Relaxed structures from a DFT study of these cases:
- methoxo(methyl)bis(methylcyclopentadienyl)hafnium adsorbed on a full inhibitor layer of bis(dimethylamino)dimethylsilane (bound by SiMe2(NMe2)2 → SiC6H17N2* + ½ H2; 1.9 per nm²) on bare Ru(0001)
- the reaction Hf(MeCp)2Me(OMe) → C14H19HfO* + H* (by C-H scission; Hf(MeCp)2Me(OMe) = methoxo(methyl)bis(methylcyclopentadienyl)hafnium) at a full inhibitor layer of bis(dimethylamino)dimethylsilane (bound by SiMe2(NMe2)2 → SiC6H17N2* + ½ H2; 1.9 per nm²) on bare Ru(0001)
- the reaction Hf(MeCp)2Me(OMe) → Hf(MeCp)2(OMe)* + Me* (Hf(MeCp)2Me(OMe) = methoxo(methyl)bis(methylcyclopentadienyl)hafnium) at a full inhibitor layer of bis(dimethylamino)dimethylsilane (bound by SiMe2(NMe2)2 → SiC6H17N2* + ½ H2; 1.9 per nm²) on bare Ru(0001)
- the reaction [C6H17N2Si]* + Hf(MeCp)2Me(OMe) → Me* + [C6H17N2Si]Hf(MeCp)2(OMe)* (Hf(MeCp)2Me(OMe) = methoxo(methyl)bis(methylcyclopentadienyl)hafnium) at a full inhibitor layer of bis(dimethylamino)dimethylsilane (bound by SiMe2(NMe2)2 → SiC6H17N2* + ½ H2; 1.9 per nm²) on bare Ru(0001)
- methoxo(methyl)bis(methylcyclopentadienyl)hafnium adsorbed on a full inhibitor layer of bis(dimethylamino)dimethylsilane (bound by SiMe2(NMe2)2 → SiC6H17N2* + ½ H2; 1.9 per nm²), less one molecule per cell, on bare Ru(0001)
- the reaction Hf(MeCp)2Me(OMe) → C14H19HfO* + H* (by C-H scission; Hf(MeCp)2Me(OMe) = methoxo(methyl)bis(methylcyclopentadienyl)hafnium) at a full inhibitor layer of bis(dimethylamino)dimethylsilane (bound by SiMe2(NMe2)2 → SiC6H17N2* + ½ H2; 1.9 per nm²), less one molecule per cell, on bare Ru(0001)

They can include metastable forms and reference structures, such as a clean host or a free molecule. Learned potentials proposed many of the starting structures, and made any amorphous part.

A slab (C18H51N6Ru100Si3), relaxed in r2SCAN+rVV10 with the first 50 atoms held:
178
Lattice="13.485 0 0 -6.7425 11.6784 0 0 0 25" pbc="T T F"
Ru 0 1.557 6
Ru 2.697 1.557 6
Ru 5.394 1.557 6
Ru 8.091 1.557 6
Ru 10.788 1.557 6
Ru -1.349 3.893 6
Ru 1.348 3.893 6
Ru 4.045 3.893 6
Ru 6.742 3.893 6
Ru 9.439 3.893 6
Ru -2.697 6.229 6
Ru 0 6.229 6
Ru 2.697 6.229 6
Ru 5.394 6.229 6
Ru 8.091 6.229 6
Ru -4.046 8.564 6
Ru -1.349 8.564 6
Ru 1.348 8.564 6
Ru 4.045 8.564 6
Ru 6.742 8.564 6
Ru -5.394 10.9 6
Ru -2.697 10.9 6
Ru 0 10.9 6
Ru 2.697 10.9 6
Ru 5.394 10.9 6
Ru 1.348 0.779 8.126
Ru 4.045 0.779 8.126
Ru 6.742 0.779 8.126
Ru 9.439 0.779 8.126
Ru 12.136 0.779 8.126
Ru 0 3.114 8.126
Ru 2.697 3.114 8.126
Ru 5.394 3.114 8.126
Ru 8.091 3.114 8.126
Ru 10.788 3.114 8.126
Ru -1.349 5.45 8.126
Ru 1.348 5.45 8.126
Ru 4.045 5.45 8.126
Ru 6.742 5.45 8.126
Ru 9.439 5.45 8.126
Ru -2.697 7.786 8.126
Ru 0 7.786 8.126
Ru 2.697 7.786 8.126
Ru 5.394 7.786 8.126
Ru 8.091 7.786 8.126
Ru -4.046 10.121 8.126
Ru -1.349 10.121 8.126
Ru 1.348 10.121 8.126
Ru 4.045 10.121 8.126
Ru 6.742 10.121 8.126
Ru 2.697 1.558 10.25
Ru 1.346 3.888 10.25
Ru 5.401 6.221 10.25
Ru -4.043 8.567 10.243
Ru -1.353 8.565 10.243
Ru 1.354 8.568 10.247
Ru 4.042 8.57 10.25
Ru 6.748 8.571 10.244
Ru -5.395 10.903 10.249
Ru 0.012 10.886 10.239
Ru 2.692 10.889 10.24
Ru 5.392 10.906 10.248
Ru -0.008 1.56 10.268
Ru 5.4 1.559 10.266
Ru 8.087 1.555 10.253
Ru 10.8 1.562 10.253
Ru -1.346 3.881 10.253
Ru 4.059 3.89 10.264
Ru 6.734 3.91 10.276
Ru 9.445 3.891 10.256
Ru -2.697 6.23 10.252
Ru -0.005 6.222 10.252
Ru 2.703 6.224 10.252
Ru 8.087 6.232 10.259
Ru -2.7 10.901 10.253
Ru 6.755 0.747 12.296
Ru 1.384 0.754 12.287
Ru 4.005 0.779 12.288
Ru 9.419 0.776 12.268
Ru 2.7 3.085 12.273
Ru 8.1 3.122 12.275
Ru -1.367 5.483 12.281
Ru 1.345 5.472 12.27
Ru 4.008 5.458 12.334
Ru 9.448 5.477 12.287
Ru -0.002 7.741 12.286
Ru -2.705 7.776 12.297
Ru 2.678 7.804 12.286
Ru 5.382 7.826 12.276
Ru 8.143 7.83 12.28
Ru -4.061 10.13 12.305
Ru -1.347 10.118 12.321
Ru 4.019 10.086 12.275
Ru 6.758 10.115 12.284
Ru 12.125 0.741 12.373
Ru 0.017 3.119 12.383
Ru 5.409 3.103 12.387
Ru 10.747 3.136 12.356
Ru 6.765 5.516 12.387
Ru 1.314 10.096 12.397
H -1.049 10.264 14.193
C 0.095 10.496 14.163
H 5.268 7.538 14.396
H 0.121 11.58 14.426
H 9.762 0.728 14.502
C 10.528 3.25 14.504
H 7.727 3.295 14.506
C 3.745 5.448 14.471
N 11.903 0.634 14.621
H 6.991 8.004 14.628
H 3.713 10.769 14.565
N -0.033 3.167 14.674
N 5.637 3.154 14.666
H -0.968 5.084 14.737
N 6.655 5.916 14.676
H 0.656 7.365 14.706
H 10.541 4.289 14.85
H 2.936 4.784 14.784
H 0.794 5.099 14.812
C 10.559 0.111 14.95
H 1.371 1.589 14.886
H 7.125 1.676 14.859
H 9.605 2.8 14.877
H 2.02 3.214 14.926
H 3.482 6.433 14.863
C 6.207 7.304 14.935
H 5.938 10.38 14.854
H 4.865 1.217 14.954
H 3.665 2.495 14.979
H 8.63 6.551 15.009
H 2.914 8.557 14.965
H -6.343 11.644 15.041
C 6.981 2.733 15.079
Si 11.946 2.342 15.175
C -0.098 4.566 15.15
Si 5.304 4.844 15.179
C 4.669 2.238 15.296
C 1.187 2.596 15.257
H 8.398 4.828 15.268
H -1.005 7.572 15.267
C 6.112 11.382 15.267
C 7.939 5.799 15.406
C 0.041 7.753 15.532
Si 0.39 9.56 15.784
H 10.388 0.075 16.033
H 5.998 7.469 16.003
C 3.011 8.786 16.034
H 7.165 2.9 16.152
H -0.134 4.613 16.249
H 4.017 9.2 16.185
H 4.739 2.27 16.391
H 1.163 2.605 16.356
H 0.292 7.169 16.423
N 1.997 9.734 16.443
H 5.955 11.349 16.354
H 7.793 5.982 16.479
H 6.396 0.475 16.638
H 2.957 7.841 16.603
N -0.747 10.125 16.963
C 11.969 2.263 17.06
C 5.3 4.838 17.067
H 4.776 0.133 17.265
C -0.911 11.512 17.314
H 11.089 1.721 17.416
H 4.377 4.383 17.434
H 5.309 5.865 17.441
H -0.637 1.777 17.489
H -1.581 3.267 17.484
H 6.138 4.315 17.534
H -1.322 8.215 17.628
C 2.195 10.134 17.821
C -1.408 9.261 17.915
H 3.193 10.576 17.947
H -2.478 9.502 17.978
H 1.459 10.875 18.126
H 6.178 0.045 18.341
H 2.133 9.286 18.523
H -0.989 9.374 18.928

A slab (C32H71HfN6ORu100Si3), relaxed in r2SCAN+rVV10 with the first 50 atoms held:
214
Lattice="13.485 0 0 -6.7425 11.6784 0 0 0 30" pbc="T T F"
Ru 0 1.557 6
Ru 2.697 1.557 6
Ru 5.394 1.557 6
Ru 8.091 1.557 6
Ru 10.788 1.557 6
Ru -1.349 3.893 6
Ru 1.348 3.893 6
Ru 4.045 3.893 6
Ru 6.742 3.893 6
Ru 9.439 3.893 6
Ru -2.697 6.229 6
Ru 0 6.229 6
Ru 2.697 6.229 6
Ru 5.394 6.229 6
Ru 8.091 6.229 6
Ru -4.046 8.564 6
Ru -1.349 8.564 6
Ru 1.348 8.564 6
Ru 4.045 8.564 6
Ru 6.742 8.564 6
Ru -5.394 10.9 6
Ru -2.697 10.9 6
Ru 0 10.9 6
Ru 2.697 10.9 6
Ru 5.394 10.9 6
Ru 1.348 0.779 8.126
Ru 4.045 0.779 8.126
Ru 6.742 0.779 8.126
Ru 9.439 0.779 8.126
Ru 12.136 0.779 8.126
Ru 0 3.114 8.126
Ru 2.697 3.114 8.126
Ru 5.394 3.114 8.126
Ru 8.091 3.114 8.126
Ru 10.788 3.114 8.126
Ru -1.349 5.45 8.126
Ru 1.348 5.45 8.126
Ru 4.045 5.45 8.126
Ru 6.742 5.45 8.126
Ru 9.439 5.45 8.126
Ru -2.697 7.786 8.126
Ru 0 7.786 8.126
Ru 2.697 7.786 8.126
Ru 5.394 7.786 8.126
Ru 8.091 7.786 8.126
Ru -4.046 10.121 8.126
Ru -1.349 10.121 8.126
Ru 1.348 10.121 8.126
Ru 4.045 10.121 8.126
Ru 6.742 10.121 8.126
Ru 2.696 1.549 10.249
Ru -0.003 1.555 10.25
Ru 10.792 1.558 10.249
Ru 4.055 3.885 10.232
Ru 9.442 3.894 10.246
Ru -0.016 6.223 10.233
Ru 2.697 6.219 10.246
Ru 5.398 6.21 10.247
Ru -1.341 8.56 10.247
Ru 4.043 8.572 10.246
Ru -5.401 10.896 10.244
Ru 5.389 10.903 10.229
Ru 5.396 1.56 10.258
Ru 8.085 1.558 10.255
Ru -1.344 3.901 10.251
Ru 1.346 3.891 10.262
Ru 6.739 3.891 10.261
Ru -2.689 6.22 10.264
Ru 8.099 6.232 10.251
Ru -4.055 8.574 10.263
Ru 1.337 8.574 10.258
Ru 6.744 8.57 10.267
Ru -2.706 10.906 10.257
Ru 0.011 10.908 10.254
Ru 2.698 10.895 10.257
Ru 1.378 0.777 12.289
Ru 4.036 0.781 12.282
Ru 6.76 0.77 12.303
Ru 9.407 0.786 12.293
Ru 12.133 0.766 12.331
Ru 0.008 3.068 12.298
Ru 2.69 3.103 12.285
Ru 8.117 3.079 12.279
Ru 10.785 3.12 12.302
Ru 9.489 5.447 12.277
Ru 1.325 5.459 12.305
Ru 4.048 5.499 12.29
Ru 6.817 5.454 12.349
Ru -2.727 7.794 12.309
Ru 0.019 7.767 12.327
Ru 2.682 7.818 12.268
Ru 5.4 7.755 12.292
Ru 8.088 7.792 12.292
Ru -1.346 10.147 12.305
Ru 1.357 10.14 12.306
Ru 4.049 10.126 12.342
Ru 6.734 10.12 12.336
Ru 5.375 3.11 12.375
Ru -1.331 5.448 12.404
Ru -3.99 10.102 12.383
C 5.364 10.947 14.021
C -0.11 6.101 14.087
C -2.782 9.51 14.093
H 0.964 5.689 14.204
H -1.697 9.907 14.167
H 2.963 3.862 14.293
C 4.287 6.237 14.28
H 0.025 7.229 14.273
H -2.656 8.389 14.264
H 12.139 0.315 14.423
H 4.84 7.203 14.389
H 6.251 10.416 14.439
H -0.019 2.747 14.472
H 10.825 3.22 14.522
H 7.935 3.461 14.539
H 4.46 10.479 14.47
H 3.274 2.095 14.605
N 4.997 3.294 14.628
N 7.017 5.383 14.601
H -5.25 11.416 14.56
H 9.028 4.833 14.725
H 3.331 6.425 14.771
H 8.371 6.977 14.764
H 9.451 0.923 14.881
C 3.551 3.117 14.873
H 6.684 7.452 14.945
H 3.132 8.796 14.919
C 8.053 4.438 15.024
H 6.722 2.15 15.096
Si 5.354 4.99 15.094
H 5.198 1.279 15.185
H 1.579 1.37 15.222
C 7.405 6.676 15.188
H -3.068 6.448 15.264
C 5.686 2.232 15.403
C 1.694 0.316 15.474
C -0.078 2.979 15.572
C 11.061 3.269 15.619
H -0.378 9.923 15.561
H 8.077 0.146 15.675
H 7.93 9.1 15.731
Si -0.841 5.578 15.751
H 1.984 9.792 15.783
Si -3.281 10.025 15.831
C 8.965 0.762 15.857
H 3.29 3.275 15.929
H 0.888 3.388 15.869
N -1.151 3.868 15.895
H 2.054 5.506 15.95
H 1.87 8.043 15.9
C 2.574 8.878 15.855
N 3.031 0.038 15.951
H 11.049 2.235 15.978
H -0.224 2.01 16.062
H 10.257 3.822 16.099
H 8.047 4.297 16.118
H 5.514 8.911 16.123
H 0.909 0.059 16.211
H 8.645 1.739 16.242
C -2.433 6.436 16.152
H 7.505 6.593 16.278
H 5.624 2.422 16.483
H -2.247 7.47 16.451
C -4.782 9.135 16.501
C -0.566 9.746 16.623
O 9.84 0.148 16.748
H -4.573 8.123 16.842
H -0.094 8.789 16.886
N -1.978 9.718 16.928
C 5.291 5.061 16.976
C 1.693 5.587 16.975
H -2.973 5.934 16.959
N 0.304 5.992 17.008
C 3.483 8.878 17.035
C 4.902 8.892 17.013
H 2.998 1.709 17.224
H -0.046 10.539 17.188
C 3.251 0.644 17.254
H 5.265 6.105 17.299
H -5.194 9.706 17.34
H 4.387 4.588 17.366
H 1.851 4.609 17.466
H 6.144 4.578 17.462
H 2.33 6.313 17.496
H 4.295 0.548 17.554
H 12.096 2.356 17.936
H 2.627 0.194 18.047
Hf 4.223 11.024 18.069
H 9.541 2.912 18.272
C -2.199 9.502 18.341
C -0.178 5.968 18.38
H -1.21 6.311 18.441
C 5.377 8.822 18.353
C 3.087 8.874 18.405
H -3.261 9.43 18.574
C 11.89 1.612 18.694
H -1.717 8.571 18.673
H 6.415 8.804 18.653
H -0.128 4.959 18.821
H 2.066 8.843 18.761
H 0.339 0.499 18.851
H -1.776 10.318 18.949
H 0.435 6.631 19.005
H 8.547 1.714 19.107
C 12.797 0.618 19.165
C 9.454 2.319 19.183
C 4.259 8.795 19.207
C 10.669 1.474 19.377
H 9.323 3.009 20.02
C 5.394 11.563 20.177
C 10.798 0.366 20.27
H 4.281 8.761 20.286
H 5.813 10.744 20.74
H 10.048 0.029 20.97

A slab (C32H71HfN6ORu100Si3), relaxed in r2SCAN+rVV10 with the first 50 atoms held:
214
Lattice="13.485 0 0 -6.7425 11.6784 0 0 0 30" pbc="T T F"
Ru 0 1.557 6
Ru 2.697 1.557 6
Ru 5.394 1.557 6
Ru 8.091 1.557 6
Ru 10.788 1.557 6
Ru -1.349 3.893 6
Ru 1.348 3.893 6
Ru 4.045 3.893 6
Ru 6.742 3.893 6
Ru 9.439 3.893 6
Ru -2.697 6.229 6
Ru 0 6.229 6
Ru 2.697 6.229 6
Ru 5.394 6.229 6
Ru 8.091 6.229 6
Ru -4.046 8.564 6
Ru -1.349 8.564 6
Ru 1.348 8.564 6
Ru 4.045 8.564 6
Ru 6.742 8.564 6
Ru -5.394 10.9 6
Ru -2.697 10.9 6
Ru 0 10.9 6
Ru 2.697 10.9 6
Ru 5.394 10.9 6
Ru 1.348 0.779 8.126
Ru 4.045 0.779 8.126
Ru 6.742 0.779 8.126
Ru 9.439 0.779 8.126
Ru 12.136 0.779 8.126
Ru 0 3.114 8.126
Ru 2.697 3.114 8.126
Ru 5.394 3.114 8.126
Ru 8.091 3.114 8.126
Ru 10.788 3.114 8.126
Ru -1.349 5.45 8.126
Ru 1.348 5.45 8.126
Ru 4.045 5.45 8.126
Ru 6.742 5.45 8.126
Ru 9.439 5.45 8.126
Ru -2.697 7.786 8.126
Ru 0 7.786 8.126
Ru 2.697 7.786 8.126
Ru 5.394 7.786 8.126
Ru 8.091 7.786 8.126
Ru -4.046 10.121 8.126
Ru -1.349 10.121 8.126
Ru 1.348 10.121 8.126
Ru 4.045 10.121 8.126
Ru 6.742 10.121 8.126
Ru 2.697 1.548 10.243
Ru -0.004 1.556 10.246
Ru -1.345 3.899 10.246
Ru 4.058 3.895 10.244
Ru 9.436 3.895 10.249
Ru -0.02 6.223 10.23
Ru 2.703 6.223 10.25
Ru 5.396 6.214 10.247
Ru -1.343 8.56 10.246
Ru 4.041 8.568 10.245
Ru 6.747 8.574 10.249
Ru -5.398 10.898 10.238
Ru 5.391 10.906 10.224
Ru 5.395 1.56 10.256
Ru 8.086 1.56 10.253
Ru 10.791 1.555 10.251
Ru 1.346 3.887 10.258
Ru 6.739 3.893 10.265
Ru -2.694 6.217 10.267
Ru 8.095 6.228 10.255
Ru -4.055 8.574 10.264
Ru 1.342 8.571 10.258
Ru -2.706 10.905 10.261
Ru 0.01 10.906 10.256
Ru 2.698 10.897 10.259
Ru 1.378 0.787 12.286
Ru 4.028 0.777 12.279
Ru 6.766 0.767 12.302
Ru 9.401 0.793 12.295
Ru 12.139 0.77 12.332
Ru 0.011 3.062 12.291
Ru 2.678 3.097 12.278
Ru 8.119 3.082 12.283
Ru 10.786 3.119 12.306
Ru 9.469 5.444 12.289
Ru 1.323 5.455 12.293
Ru 4.02 5.495 12.332
Ru -2.729 7.792 12.311
Ru 0.015 7.767 12.321
Ru 2.698 7.822 12.281
Ru 5.398 7.793 12.259
Ru 8.084 7.795 12.285
Ru -1.346 10.139 12.306
Ru 1.364 10.136 12.311
Ru 4.045 10.115 12.347
Ru 6.739 10.122 12.328
Ru 5.386 3.1 12.373
Ru -1.336 5.439 12.396
Ru 6.777 5.466 12.356
Ru -3.988 10.102 12.394
C -0.097 6.118 14.026
C 5.387 10.936 13.996
C -2.777 9.475 14.096
H 0.992 5.749 14.16
H -0.025 7.256 14.225
H -2.691 8.343 14.249
H -1.668 9.807 14.156
H 11.041 3.017 14.441
H 2.979 3.425 14.357
H 4.482 10.411 14.392
H 6.272 10.375 14.392
H 12.147 0.261 14.481
C 3.913 5.829 14.464
N 5.09 3.143 14.623
N 6.841 5.532 14.603
H 3.53 1.733 14.71
H 8.923 5.367 14.716
H 4 6.89 14.727
H 7.838 7.383 14.663
H 6.069 7.516 14.716
H -5.202 11.331 14.68
H 0.017 2.421 14.753
H 8.087 3.823 14.802
H 5.66 1.152 14.946
C 3.686 2.79 14.925
H 2.96 5.489 14.877
H 9.792 0.72 15.068
H 6.976 2.307 15.124
Si 5.279 4.848 15.145
C 8.038 4.863 15.129
C 6.921 6.928 15.068
C 5.921 2.143 15.328
H 1.619 1.254 15.41
H -2.997 6.427 15.444
C 11.1 3.302 15.525
H -0.435 10.696 15.465
H 2.319 10.838 15.462
C 1.731 0.189 15.619
H 10.311 4.024 15.719
Si -0.715 5.505 15.7
C 9.238 0.172 15.843
C -0.071 2.825 15.784
H 1.532 7.32 15.762
N -1.1 3.827 15.879
Si -3.157 9.93 15.89
H 8.268 0.663 15.969
H 3.45 2.957 15.987
H 10.896 2.376 16.077
H 0.897 3.243 16.068
H 8.044 9.099 16.091
N -3.677 11.578 16.099
H 8.08 4.923 16.227
C -2.228 6.436 16.217
H 6.973 6.977 16.164
H 5.154 9.37 16.185
H -5.797 11.585 16.344
H -0.305 1.975 16.444
H 5.736 2.163 16.41
H -1.948 7.478 16.389
H 3.424 9.09 16.402
C -0.474 10.391 16.513
H -4.354 7.84 16.695
C -4.525 8.913 16.655
H 0.383 9.727 16.687
N 0.621 5.719 16.797
C 1.469 6.892 16.764
H 4.574 7.817 16.788
C 4.411 8.898 16.828
N -1.717 9.722 16.837
C 5.35 4.8 17.032
O 9.941 0.16 17.052
H -2.642 6.032 17.147
H 2.49 6.635 17.077
H -0.315 11.29 17.134
H 8.82 2.802 17.279
C 3.277 0.467 17.42
H 3.01 1.529 17.42
H 6.172 4.204 17.434
H 4.419 4.389 17.433
H 5.445 5.809 17.442
H 1.109 7.681 17.447
H 4.322 0.379 17.721
H -4.699 9.27 17.675
H 11.476 3.11 18.042
C 0.579 5.155 18.133
H -0.044 4.262 18.155
C -1.727 9.265 18.21
C 4.524 9.394 18.227
H -4.089 11.666 18.197
C 8.558 2.753 18.337
H 6.645 10.082 18.333
H 7.719 2.061 18.444
H -0.885 8.582 18.392
H -2.643 8.725 18.441
H 1.591 4.878 18.462
H 8.21 3.745 18.642
Hf 10.762 0.09 18.777
C 5.688 9.965 18.821
C 11.085 2.575 18.897
H 0.181 5.867 18.875
H -1.629 10.098 18.926
H 2.497 9.03 19.066
C 9.723 2.326 19.165
C 3.508 9.385 19.212
C 11.865 2.001 19.94
H -0.543 2.047 20.021
C 5.397 10.236 20.187
C 9.656 1.56 20.369
C 4.049 9.897 20.422
H 8.747 1.25 20.865
C 10.98 1.415 20.87
H 6.078 10.671 20.902
H 3.515 10.013 21.353
H 11.259 0.897 21.774

A slab (C18H51N6Ru100Si3), relaxed in r2SCAN+rVV10 with the first 50 atoms held:
178
Lattice="13.485 0 0 -6.7425 11.6784 0 0 0 25" pbc="T T F"
Ru 0 1.557 6
Ru 2.697 1.557 6
Ru 5.394 1.557 6
Ru 8.091 1.557 6
Ru 10.788 1.557 6
Ru -1.349 3.893 6
Ru 1.348 3.893 6
Ru 4.045 3.893 6
Ru 6.742 3.893 6
Ru 9.439 3.893 6
Ru -2.697 6.229 6
Ru 0 6.229 6
Ru 2.697 6.229 6
Ru 5.394 6.229 6
Ru 8.091 6.229 6
Ru -4.046 8.564 6
Ru -1.349 8.564 6
Ru 1.348 8.564 6
Ru 4.045 8.564 6
Ru 6.742 8.564 6
Ru -5.394 10.9 6
Ru -2.697 10.9 6
Ru 0 10.9 6
Ru 2.697 10.9 6
Ru 5.394 10.9 6
Ru 1.348 0.779 8.126
Ru 4.045 0.779 8.126
Ru 6.742 0.779 8.126
Ru 9.439 0.779 8.126
Ru 12.136 0.779 8.126
Ru 0 3.114 8.126
Ru 2.697 3.114 8.126
Ru 5.394 3.114 8.126
Ru 8.091 3.114 8.126
Ru 10.788 3.114 8.126
Ru -1.349 5.45 8.126
Ru 1.348 5.45 8.126
Ru 4.045 5.45 8.126
Ru 6.742 5.45 8.126
Ru 9.439 5.45 8.126
Ru -2.697 7.786 8.126
Ru 0 7.786 8.126
Ru 2.697 7.786 8.126
Ru 5.394 7.786 8.126
Ru 8.091 7.786 8.126
Ru -4.046 10.121 8.126
Ru -1.349 10.121 8.126
Ru 1.348 10.121 8.126
Ru 4.045 10.121 8.126
Ru 6.742 10.121 8.126
Ru 2.695 1.548 10.247
Ru 10.79 1.555 10.249
Ru 4.058 3.894 10.245
Ru -0.016 6.223 10.226
Ru 2.702 6.221 10.246
Ru 5.397 6.215 10.25
Ru -1.342 8.56 10.245
Ru 4.044 8.568 10.244
Ru -5.398 10.903 10.232
Ru -0.004 1.552 10.25
Ru 5.396 1.56 10.259
Ru 8.088 1.559 10.256
Ru -1.345 3.896 10.256
Ru 1.347 3.886 10.262
Ru 6.739 3.893 10.264
Ru 9.439 3.893 10.25
Ru -2.693 6.216 10.267
Ru 8.095 6.229 10.253
Ru -4.057 8.575 10.265
Ru 1.344 8.576 10.262
Ru 6.743 8.575 10.252
Ru -2.706 10.907 10.255
Ru 0.012 10.908 10.253
Ru 2.697 10.9 10.256
Ru 5.392 10.905 10.251
Ru 1.349 0.765 12.296
Ru 4.035 0.777 12.28
Ru 6.762 0.772 12.303
Ru 9.443 0.772 12.307
Ru 12.125 0.758 12.297
Ru 0.003 3.061 12.306
Ru 2.691 3.097 12.285
Ru 8.118 3.076 12.285
Ru 10.781 3.116 12.309
Ru 9.478 5.443 12.288
Ru 1.324 5.458 12.294
Ru 4.031 5.508 12.324
Ru -2.732 7.794 12.309
Ru 0.011 7.771 12.317
Ru 2.703 7.821 12.283
Ru 5.402 7.824 12.271
Ru 8.075 7.797 12.291
Ru -1.349 10.137 12.303
Ru 1.371 10.142 12.312
Ru 4.052 10.12 12.309
Ru 6.735 10.122 12.294
Ru 5.381 3.102 12.381
Ru -1.343 5.441 12.399
Ru 6.784 5.462 12.357
Ru -3.992 10.102 12.382
C -0.097 6.149 14.002
H 0.994 5.776 14.145
C -2.79 9.471 14.077
H -1.679 9.791 14.148
H -0.016 7.291 14.196
H 2.951 3.581 14.277
H -2.718 8.343 14.254
C 3.985 5.925 14.441
H -0.132 2.565 14.515
N 5.035 3.182 14.622
N 6.898 5.465 14.601
H -5.354 11.067 14.63
H 3.393 1.861 14.72
H 10.806 3.205 14.667
H 8.031 3.663 14.68
H 8.97 5.154 14.715
H 4.148 6.981 14.695
H 8.02 7.241 14.704
C 3.602 2.917 14.888
H 3.015 5.659 14.873
H 6.272 7.492 14.857
H 1.454 1.113 14.978
H 5.429 1.167 15.035
H 6.851 2.197 15.143
C 8.047 4.682 15.078
Si 5.296 4.88 15.141
C 7.094 6.829 15.132
C 1.594 0.118 15.423
C 5.788 2.144 15.363
H -0.481 10.8 15.373
H -2.988 6.461 15.543
C -0.069 2.923 15.577
H 0.933 3.324 15.738
C 11.084 3.383 15.735
Si -0.683 5.573 15.709
H 1.469 7.486 15.743
Si -3.201 9.998 15.849
H 3.335 3.154 15.928
N -1.068 3.902 15.878
N -3.804 11.63 15.94
H 8.047 9.048 16.05
H -0.206 2.028 16.194
H 10.998 2.413 16.239
H 10.354 4.068 16.159
H 8.082 4.65 16.177
H 7.204 6.808 16.224
H -5.921 11.664 16.197
C -2.166 6.532 16.259
H 5.623 2.233 16.444
H -1.895 7.586 16.355
C -0.503 10.516 16.427
H 0.339 9.832 16.593
N 0.703 5.785 16.74
C 1.482 7.01 16.725
C -4.534 8.972 16.657
H -4.297 7.921 16.802
N -1.758 9.887 16.796
C 5.335 4.867 17.026
H 2.531 6.801 16.972
H -0.31 11.422 17.025
C 3.091 0.593 17.239
H 2.742 1.629 17.193
H -2.511 6.181 17.236
H 4.454 4.357 17.426
H 5.296 5.894 17.398
H 4.138 0.598 17.545
H 6.214 4.387 17.461
H 1.114 7.741 17.462
H -4.772 9.41 17.631
H 2.504 0.098 18.031
C 0.762 5.149 18.043
H 0.159 4.242 18.052
C -1.753 9.478 18.185
H 1.798 4.882 18.29
H -0.916 8.793 18.38
H -2.673 8.957 18.446
H 0.4 5.811 18.846
H -1.638 10.334 18.868
